Relaxed structures from a DFT study of EtOH adsorbed on hydroxylated β-Ga2O3(010), with 5.8 terminal OH and 5.8 bridging OH per nm²

They can include metastable forms and reference structures, such as a clean host or a free molecule. Learned potentials proposed many of the starting structures, and made any amorphous part.

A slab (C2Ga48H38O89), relaxed in r2SCAN+rVV10 with the first 64 atoms held:
177
Lattice="11.595 0 0 -2.9132 11.8541 0 0 0 33" pbc="T T F"
H 0.086 2.013 5
H 5.877 2.017 5.003
H 3.481 5.823 5.08
H 9.279 5.826 5.08
H 0.776 6.104 5.14
H 6.575 6.106 5.142
H 3.143 9.469 5.338
H 8.938 9.467 5.337
O 2.661 6.245 5.365
O 8.458 6.245 5.366
O -0.102 5.953 5.536
O 5.697 5.956 5.538
O 2.764 10.25 5.752
O 8.56 10.249 5.751
O -0.211 1.915 5.909
O 5.583 1.913 5.912
H -0.789 7.461 6.334
H 5.008 7.463 6.335
H 4.661 0.448 6.402
H 10.461 0.448 6.402
H -1.98 11.414 6.382
H 3.818 11.414 6.382
H 4.384 3.201 6.571
H 10.173 3.206 6.567
Ga 0.117 4.928 7.009
Ga 5.914 4.929 7.009
Ga 2.827 6.977 6.999
Ga 8.624 6.977 7
O 1.466 0.061 7.066
O 7.263 0.061 7.067
O -1.32 7.886 7.054
O 4.476 7.888 7.054
O 1.3 11.826 7.138
O 7.098 11.827 7.137
O 1.547 3.789 7.156
O 7.344 3.789 7.156
O 4.306 3.982 7.152
O 10.102 3.982 7.155
O 1.374 8.075 7.207
O 7.172 8.075 7.207
Ga 1.709 9.922 7.244
Ga 7.506 9.922 7.244
Ga 1.116 1.959 7.26
Ga 6.912 1.959 7.261
Ga 2.921 4.041 8.534
Ga 8.717 4.042 8.535
Ga 4.236 1.048 8.644
Ga 10.034 1.049 8.644
O 2.686 2.036 8.598
O 8.483 2.036 8.598
O 0.06 5.902 8.586
O 5.857 5.903 8.587
O 2.857 5.961 8.554
O 8.654 5.961 8.554
Ga -0.029 7.827 8.558
Ga 5.768 7.827 8.558
O 0.17 9.835 8.603
O 5.967 9.835 8.604
Ga -1.381 10.825 8.586
Ga 4.416 10.825 8.587
O 2.834 9.941 8.747
O 8.632 9.941 8.747
O 0.025 1.931 8.768
O 5.823 1.93 8.769
O 4.149 3.981 10.048
O 9.949 3.975 10.046
O -1.291 7.883 10.041
O 1.541 3.848 10.132
O 7.339 3.851 10.127
Ga -0.036 4.838 10.067
Ga 5.761 4.842 10.072
Ga 2.903 7.001 10.077
Ga 8.694 7.009 10.067
O 4.51 7.877 10.053
O 1.333 8.014 10.142
O 7.127 8.015 10.145
O 4.276 0.045 10.187
O 10.069 0.045 10.183
Ga 1.33 1.867 10.218
Ga 7.125 1.871 10.216
Ga 1.552 9.99 10.214
Ga 7.344 9.987 10.211
O -1.402 11.811 10.159
O 4.391 11.815 10.157
Ga 2.979 4.044 11.561
Ga 8.776 4.045 11.554
O 0.048 5.903 11.568
O 5.856 5.899 11.575
O 2.819 5.963 11.599
O 8.624 5.961 11.584
Ga -0.119 7.818 11.564
Ga 5.663 7.816 11.602
O 5.883 9.803 11.64
Ga 4.349 1.066 11.727
Ga 10.144 1.07 11.718
O 0.168 1.919 11.737
O 5.958 1.937 11.732
O 2.77 2.055 11.655
O 8.566 2.063 11.652
O 0.092 9.799 11.652
Ga -1.482 10.809 11.715
Ga 4.316 10.816 11.713
O 2.709 9.935 11.753
O 8.497 9.946 11.753
O 4.282 3.99 13.001
O 10.084 3.997 12.995
O -1.401 7.852 13.025
Ga 0.076 4.887 13.082
Ga 5.86 4.897 13.097
Ga 8.607 6.968 13.116
O 4.435 7.817 13.079
O 4.257 0.034 13.249
O 10.051 0.045 13.241
Ga 7.189 1.912 13.246
O 1.624 3.897 13.157
O 7.425 3.915 13.161
Ga 2.838 6.958 13.152
O 1.266 7.944 13.178
O 7.063 7.956 13.178
Ga 1.441 9.958 13.234
Ga 7.2 9.968 13.216
Ga 1.402 1.893 13.251
O -1.451 11.822 13.272
O 4.335 11.85 13.25
Ga 3.192 3.993 14.512
Ga 8.991 3.995 14.501
Ga -0.273 7.84 14.527
O 5.788 9.733 14.53
O 0.015 1.968 14.649
O 5.807 1.972 14.642
O 2.761 2.16 14.635
O 8.555 2.171 14.635
O 0.084 5.937 14.606
O 5.858 5.902 14.641
O 8.652 5.883 14.647
O 0.036 9.697 14.584
O 2.827 5.862 14.672
Ga 5.577 7.838 14.667
Ga 4.197 1.033 14.809
Ga 9.99 1.047 14.793
O 2.711 9.921 14.777
O 8.479 9.947 14.79
Ga -1.413 10.786 14.808
Ga 4.365 10.825 14.794
H 5.744 2.747 15.232
H -0.053 2.757 15.218
H -0.379 5.464 15.336
H 3.373 6.411 15.341
H 5.402 5.393 15.353
H 9.102 6.375 15.377
H 7.963 10.516 15.435
H 2.174 10.386 15.47
H 7.771 8.512 15.728
O 4.494 4.009 15.893
O 10.299 4.041 15.872
O -1.321 7.566 16.032
O 4.225 7.568 15.956
H 3.629 8.324 16.016
O 7.093 7.926 16.128
O 4.418 0.005 16.28
O 10.207 -0.001 16.258
O 4.57 11.554 16.432
O -1.246 11.493 16.459
H -1.464 8.335 16.589
H 6.404 11.704 16.632
H 6.675 0.13 16.736
H 0.889 0.15 16.711
H 0.625 11.694 16.665
H 4.167 3.981 16.795
H 9.986 3.983 16.778
H 6.097 9.408 17.203
C 6.708 8.522 17.396
H 8.535 9.632 17.729
H 6.081 7.777 17.88
C 7.931 8.86 18.215
H 8.546 7.974 18.383
H 7.625 9.256 19.185

A slab (C2Ga48H38O89), relaxed in r2SCAN+rVV10 with the first 64 atoms held:
177
Lattice="11.595 0 0 -2.9132 11.8541 0 0 0 33" pbc="T T F"
H 0.086 2.013 5
H 5.877 2.017 5.003
H 3.481 5.823 5.08
H 9.279 5.826 5.08
H 0.776 6.104 5.14
H 6.575 6.106 5.142
H 3.143 9.469 5.338
H 8.938 9.467 5.337
O 2.661 6.245 5.365
O 8.458 6.245 5.366
O -0.102 5.953 5.536
O 5.697 5.956 5.538
O 2.764 10.25 5.752
O 8.56 10.249 5.751
O -0.211 1.915 5.909
O 5.583 1.913 5.912
H -0.789 7.461 6.334
H 5.008 7.463 6.335
H 4.661 0.448 6.402
H 10.461 0.448 6.402
H -1.98 11.414 6.382
H 3.818 11.414 6.382
H 4.384 3.201 6.571
H 10.173 3.206 6.567
Ga 0.117 4.928 7.009
Ga 5.914 4.929 7.009
Ga 2.827 6.977 6.999
Ga 8.624 6.977 7
O 1.466 0.061 7.066
O 7.263 0.061 7.067
O -1.32 7.886 7.054
O 4.476 7.888 7.054
O 1.3 11.826 7.138
O 7.098 11.827 7.137
O 1.547 3.789 7.156
O 7.344 3.789 7.156
O 4.306 3.982 7.152
O 10.102 3.982 7.155
O 1.374 8.075 7.207
O 7.172 8.075 7.207
Ga 1.709 9.922 7.244
Ga 7.506 9.922 7.244
Ga 1.116 1.959 7.26
Ga 6.912 1.959 7.261
Ga 2.921 4.041 8.534
Ga 8.717 4.042 8.535
Ga 4.236 1.048 8.644
Ga 10.034 1.049 8.644
O 2.686 2.036 8.598
O 8.483 2.036 8.598
O 0.06 5.902 8.586
O 5.857 5.903 8.587
O 2.857 5.961 8.554
O 8.654 5.961 8.554
Ga -0.029 7.827 8.558
Ga 5.768 7.827 8.558
O 0.17 9.835 8.603
O 5.967 9.835 8.604
Ga -1.381 10.825 8.586
Ga 4.416 10.825 8.587
O 2.834 9.941 8.747
O 8.632 9.941 8.747
O 0.025 1.931 8.768
O 5.823 1.93 8.769
O -1.291 7.879 10.042
O 4.506 7.883 10.042
O 1.544 3.852 10.13
O 7.338 3.85 10.135
O 4.151 3.984 10.05
O 9.947 3.984 10.05
Ga -0.034 4.842 10.076
Ga 5.762 4.844 10.075
Ga 2.901 7.002 10.074
Ga 8.693 7.007 10.067
O 1.33 8.008 10.141
O 7.126 8.017 10.139
O 4.278 0.041 10.184
O 10.071 0.048 10.189
Ga 1.332 1.871 10.21
Ga 7.127 1.871 10.221
Ga 1.552 9.985 10.214
Ga 7.343 9.993 10.212
O -1.401 11.811 10.154
O 4.393 11.815 10.157
O 2.779 2.056 11.637
Ga 2.986 4.048 11.568
Ga 8.779 4.051 11.565
O 0.05 5.892 11.589
O 5.842 5.906 11.578
O 2.818 5.967 11.596
O 8.607 5.968 11.585
Ga -0.125 7.806 11.568
Ga 5.669 7.824 11.572
Ga 4.356 1.062 11.723
Ga 10.149 1.065 11.733
O 0.168 1.931 11.728
O 5.97 1.924 11.745
O 8.573 2.063 11.656
O 0.098 9.786 11.65
O 5.889 9.809 11.653
O 2.712 9.923 11.746
O 8.501 9.94 11.747
Ga -1.472 10.794 11.698
Ga 4.315 10.812 11.712
O 4.279 4.008 13.017
O 10.066 4.021 13.012
O -1.411 7.856 13.022
O 4.38 7.852 13.029
Ga 0.076 4.866 13.11
Ga 5.863 4.893 13.099
Ga 8.593 6.975 13.12
O 4.285 0.01 13.233
Ga 1.422 1.885 13.214
O 1.649 3.911 13.158
O 7.422 3.915 13.176
Ga 2.804 6.948 13.15
O 1.246 7.939 13.192
O 7.036 7.959 13.161
Ga 1.452 9.943 13.238
Ga 7.243 9.974 13.236
O -1.421 11.818 13.235
O 10.086 0.054 13.272
Ga 7.222 1.901 13.255
O 4.369 11.83 13.259
Ga 3.175 3.972 14.537
Ga 8.983 4.015 14.531
Ga -0.301 7.84 14.537
Ga 5.499 7.857 14.536
O 0.035 2.074 14.582
O 2.813 2.116 14.554
O 8.592 2.169 14.618
O 0.078 5.926 14.634
O 5.884 5.953 14.622
O 0.041 9.702 14.61
O 5.857 9.704 14.597
O 5.848 1.95 14.662
O 2.845 5.879 14.687
O 8.618 5.927 14.658
Ga 4.245 1.005 14.787
Ga 10.058 1.093 14.821
O 2.757 9.91 14.75
O 8.556 9.903 14.757
Ga -1.394 10.829 14.795
Ga 4.415 10.817 14.809
H 5.736 2.75 15.212
H -0.411 5.438 15.343
H 9.165 6.423 15.334
H 0.389 2.494 15.396
H 5.426 5.478 15.352
H 3.37 6.38 15.374
H 2.223 10.316 15.472
H 8.011 10.332 15.457
O 4.509 4.006 15.871
O 10.149 4.122 15.987
O -1.363 7.529 16.031
O 4.444 7.538 16.03
O 4.418 0.001 16.281
O 10.298 0.063 16.295
H -1.806 8.315 16.365
H 4.056 8.323 16.427
O 4.62 11.55 16.439
O -1.344 11.763 16.358
H 1.804 1.941 16.594
H 6.757 0.198 16.712
H 0.639 11.69 16.683
H -2.256 11.835 16.687
H 6.505 11.754 16.683
O 1.551 2.869 16.753
H 4.158 3.891 16.759
H 9.739 4.451 16.792
H 0.439 5.045 17.678
H -0.164 2.611 17.892
C 0.864 2.969 18.013
C 0.883 4.413 18.448
H 1.906 4.753 18.623
H 1.365 2.33 18.747
H 0.316 4.54 19.372
